Relaxed crystal structures

LiGd2S3 (C2/c), relaxed in r2SCAN:
{"group": "C2/c", "cell": {"a": 6.779, "b": 11.736, "c": 6.784, "beta": 109.51}, "sites": [["Li", "4e", 0, 0.5815, 0.25], ["Gd", "4e", 0, 0.251, 0.25], ["Gd", "4e", 0, 0.917, 0.25], ["S", "4c", 0.25, 0.25, 0], ["S", "8f", 0.2443, 0.4186, 0.5022]]}

LiAlS2 (I-42d), relaxed in r2SCAN:
{"group": "I-42d", "cell": {"a": 5.566, "c": 10.22}, "sites": [["Li", "4a", 0, 0, 0], ["Al", "4b", 0, 0, 0.5], ["S", "8d", 0.2772, 0.25, 0.125]]}

LiAlS2 (R-3m), relaxed in r2SCAN:
{"group": "R-3m", "cell": {"a": 3.491, "c": 18.069}, "sites": [["Li", "3a", 0, 0, 0], ["Al", "3b", 0, 0, 0.5], ["S", "6c", 0, 0, 0.2411]]}

Li2MgS2 (P-3m1), relaxed in r2SCAN:
{"group": "P-3m1", "cell": {"a": 3.843, "c": 6.283}, "sites": [["Mg", "1a", 0, 0, 0], ["Li", "2d", "1/3", "2/3", 0.6299], ["S", "2d", "1/3", "2/3", 0.2331]]}

Li2Mg4S5 (P-3m1), relaxed in r2SCAN:
{"group": "P-3m1", "cell": {"a": 3.741, "c": 15.304}, "sites": [["S", "1a", 0, 0, 0], ["Mg", "2d", "1/3", "2/3", 0.0973], ["S", "2d", "2/3", "1/3", 0.1947], ["Mg", "2c", 0, 0, 0.2923], ["S", "2d", "1/3", "2/3", 0.3891], ["Li", "2d", "1/3", "2/3", 0.5528]]}
